Relaxed structures: I4/mmm ZrAl3(001) on Im-3m Nb(110)

3 cells of ZrAl3(001) on 6 of Nb(110), with [1-10] along [1-1-1]; the film is strained by +1.0% and −4.8% in the plane and +1.2% along its normal. The learned potential PET-MAD placed the film on the substrate, for up to three pairs of terminations. DFT then relaxed up to 6 Å on each side of the interface, with the rest of the substrate held and the rest of the film rigid, and the same atoms of each slab alone.

The interface (36 Al, 30 Nb and 12 Zr atoms), relaxed in r2SCAN+rVV10:
78
Lattice="5.7058 0 0 -2.8529 8.0692 0 0 0 40.32" pbc="T T F"
Nb 1.899 2.686 6.916
Nb 4.752 2.686 6.916
Nb 0.949 5.376 6.916
Nb 3.801 5.376 6.916
Nb -0.003 8.065 6.916
Nb 2.85 8.065 6.916
Nb 0.949 1.343 9.142
Nb 3.802 1.343 9.142
Nb -0.002 4.033 9.142
Nb 2.851 4.033 9.142
Nb -0.953 6.723 9.142
Nb 1.9 6.723 9.142
Nb 0 0 11.489
Nb 2.853 0 11.489
Nb -0.951 2.69 11.489
Nb 1.902 2.69 11.489
Nb -1.902 5.38 11.489
Nb 0.951 5.38 11.489
Nb 0.976 1.31 13.782
Nb 3.832 1.33 13.762
Nb -0.021 4.074 13.782
Nb 2.829 4.056 13.762
Nb -0.948 6.727 13.81
Nb 1.905 6.726 13.824
Nb 1.898 2.703 15.973
Nb 4.755 2.687 15.977
Nb 0.14 0.027 16.225
Nb 2.992 0.004 16.159
Nb 0.829 5.363 16.226
Nb 3.684 5.384 16.159
Al 4.508 1.333 18.342
Al 2.186 4.053 18.336
Al -0.938 6.728 18.332
Al 1.715 1.346 18.351
Al -0.728 4.042 18.35
Al 1.916 6.728 18.353
Al 3.288 0.001 20.446
Al 3.4 5.386 20.445
Al 0.493 2.694 20.5
Zr 0.439 0.002 20.595
Zr 3.346 2.694 20.602
Zr 0.543 5.386 20.595
Al -0.935 6.728 22.642
Al 1.908 1.344 22.651
Al 4.762 1.351 22.654
Al -0.924 4.044 22.652
Al 1.928 4.037 22.654
Al 1.918 6.729 22.652
Zr 0.492 0.004 24.705
Zr 3.345 2.694 24.705
Zr 0.492 5.384 24.705
Al 3.345 0.004 24.799
Al 0.492 2.694 24.799
Al 3.345 5.383 24.799
Al 1.92 1.35 26.97
Al 4.771 1.349 26.973
Al -0.933 4.04 26.97
Al 1.918 4.038 26.973
Al -0.935 6.728 26.973
Al 1.92 6.729 26.97
Al 0.492 0.004 29.091
Al 3.345 2.694 29.091
Al 0.492 5.383 29.091
Zr 3.346 0.004 29.243
Zr 0.493 2.694 29.243
Zr 3.346 5.383 29.243
Al 1.918 1.351 31.28
Al 4.771 1.351 31.28
Al -0.935 4.041 31.28
Al 1.918 4.041 31.28
Al -0.935 6.731 31.28
Al 1.918 6.731 31.28
Zr 3.342 0.005 33.254
Zr 0.489 2.695 33.254
Zr 3.342 5.385 33.254
Al 0.487 0.007 33.395
Al 3.34 2.697 33.395
Al 0.487 5.386 33.395

The strained slab of I4/mmm ZrAl3(001) alone (36 Al and 12 Zr atoms), relaxed in r2SCAN+rVV10:
48
Lattice="5.7058 0 0 -2.8529 8.0692 0 0 0 28.8" pbc="T T F"
Al 1.922 1.349 6.921
Al 4.775 1.349 6.93
Al -0.932 4.039 6.921
Al 1.922 4.039 6.93
Al -0.931 6.729 6.93
Al 1.922 6.729 6.921
Al 3.349 0.005 9.028
Al 0.496 2.694 9.028
Al 3.349 5.384 9.028
Zr 0.496 0.005 9.105
Zr 3.349 2.694 9.105
Zr 0.496 5.384 9.105
Al 1.923 1.349 11.177
Al 4.776 1.349 11.176
Al -0.93 4.039 11.177
Al 1.923 4.039 11.176
Al -0.93 6.729 11.176
Al 1.923 6.729 11.177
Zr 0.497 0.005 13.228
Zr 3.35 2.694 13.228
Zr 0.497 5.384 13.228
Al 3.349 0.004 13.323
Al 0.497 2.694 13.323
Al 3.349 5.384 13.323
Al 4.776 1.349 15.496
Al 1.925 1.35 15.494
Al -0.928 4.04 15.494
Al 1.923 4.039 15.496
Al -0.93 6.729 15.496
Al 1.925 6.73 15.494
Al 0.497 0.004 17.615
Al 3.35 2.694 17.615
Al 0.497 5.384 17.615
Zr 3.351 0.004 17.767
Zr 0.498 2.694 17.767
Zr 3.351 5.384 17.767
Al 1.922 1.352 19.804
Al 4.776 1.352 19.803
Al -0.93 4.042 19.804
Al 1.923 4.042 19.803
Al -0.93 6.731 19.803
Al 1.922 6.731 19.804
Zr 3.347 0.006 21.777
Zr 0.494 2.695 21.777
Zr 3.347 5.385 21.777
Al 0.492 0.007 21.919
Al 3.345 2.697 21.919
Al 0.492 5.387 21.919

The interface (36 Al, 30 Nb and 12 Zr atoms), relaxed in r2SCAN+rVV10:
78
Lattice="5.7058 0 0 -2.8529 8.0692 0 0 0 40.32" pbc="T T F"
Nb 1.899 2.686 6.823
Nb 4.752 2.686 6.823
Nb 0.949 5.376 6.823
Nb 3.801 5.376 6.823
Nb -0.003 8.065 6.823
Nb 2.85 8.065 6.823
Nb 0.949 1.343 9.048
Nb 3.802 1.343 9.048
Nb -0.002 4.033 9.048
Nb 2.851 4.033 9.048
Nb -0.953 6.723 9.048
Nb 1.9 6.723 9.048
Nb 0 0 11.395
Nb 2.853 0 11.395
Nb -0.951 2.69 11.395
Nb 1.902 2.69 11.395
Nb -1.902 5.38 11.395
Nb 0.951 5.38 11.395
Nb 0.951 1.312 13.679
Nb 3.805 1.376 13.679
Nb -0.024 4.042 13.71
Nb 2.81 4.044 13.67
Nb -0.907 6.713 13.67
Nb 1.928 6.715 13.71
Nb -1.9 5.376 16.044
Nb 1.499 2.692 16.068
Nb 4.368 2.7 16.088
Nb 0.953 5.376 16.139
Nb -2.462 8.051 16.088
Nb 0.407 8.059 16.069
Al 2.489 4.042 18.271
Al -0.58 6.707 18.271
Al -0.472 1.34 18.401
Zr 2.381 1.34 18.555
Zr -0.377 4.027 18.558
Zr 2.287 6.721 18.557
Al 0.986 2.68 20.59
Al 3.833 2.689 20.582
Al -1.898 5.373 20.562
Al 0.955 5.373 20.602
Al -1.923 8.058 20.582
Al 0.924 8.067 20.59
Zr 2.381 1.339 22.646
Zr -0.471 4.029 22.644
Zr 2.381 6.718 22.644
Al -0.472 1.339 22.763
Al 2.384 4.028 22.765
Al -0.474 6.718 22.765
Al 0.955 2.683 24.914
Al 3.809 2.684 24.911
Al -1.898 5.372 24.914
Al 0.956 5.374 24.911
Al -1.897 8.063 24.911
Al 0.955 8.062 24.914
Al 2.379 1.339 27.088
Al -0.474 4.029 27.088
Al 2.379 6.718 27.088
Zr -0.474 1.339 27.18
Zr 2.379 4.029 27.18
Zr -0.474 6.718 27.18
Al 0.95 2.685 29.232
Al 3.802 2.683 29.232
Al 0.949 5.372 29.232
Al 3.803 5.375 29.232
Al -1.904 8.062 29.232
Al 0.95 8.065 29.232
Zr 5.229 1.339 31.295
Zr 2.376 4.029 31.295
Zr -0.477 6.719 31.295
Al 2.374 1.339 31.389
Al -0.478 4.029 31.389
Al 2.374 6.719 31.389
Al 0.95 2.684 33.523
Al 3.8 2.686 33.526
Al 0.947 5.375 33.526
Al 3.803 5.373 33.523
Al -1.906 8.065 33.526
Al 0.95 8.063 33.523

The strained slab of I4/mmm ZrAl3(001) alone (36 Al and 12 Zr atoms), relaxed in r2SCAN+rVV10:
48
Lattice="5.7058 0 0 -2.8529 8.0692 0 0 0 28.8" pbc="T T F"
Al -0.468 1.332 6.775
Al 2.384 4.022 6.775
Al -0.469 6.712 6.775
Zr 2.385 1.333 6.989
Zr -0.468 4.022 6.989
Zr 2.384 6.712 6.989
Al 0.958 2.677 8.963
Al 3.811 2.677 8.968
Al -1.895 5.367 8.963
Al 0.958 5.367 8.968
Al -1.895 8.057 8.968
Al 0.958 8.057 8.963
Zr 2.385 1.333 11.031
Zr -0.468 4.022 11.031
Zr 2.385 6.712 11.031
Al -0.468 1.333 11.139
Al 2.385 4.022 11.139
Al -0.468 6.712 11.139
Al 0.958 2.677 13.306
Al 3.813 2.678 13.304
Al -1.895 5.366 13.306
Al 0.96 5.368 13.304
Al -1.893 8.057 13.304
Al 0.958 8.056 13.306
Al 2.382 1.333 15.48
Al -0.47 4.023 15.48
Al 2.382 6.712 15.48
Zr -0.47 1.333 15.572
Zr 2.383 4.023 15.572
Zr -0.47 6.712 15.572
Al 0.954 2.679 17.624
Al 3.806 2.677 17.624
Al 0.953 5.366 17.624
Al 3.807 5.369 17.624
Al -1.9 8.056 17.624
Al 0.954 8.059 17.624
Zr 5.233 1.333 19.688
Zr 2.38 4.023 19.688
Zr -0.473 6.713 19.688
Al 2.378 1.333 19.781
Al -0.475 4.023 19.781
Al 2.378 6.713 19.781
Al 0.953 2.678 21.916
Al 3.803 2.679 21.919
Al 0.95 5.369 21.919
Al 3.806 5.367 21.916
Al -1.903 8.059 21.919
Al 0.953 8.057 21.916
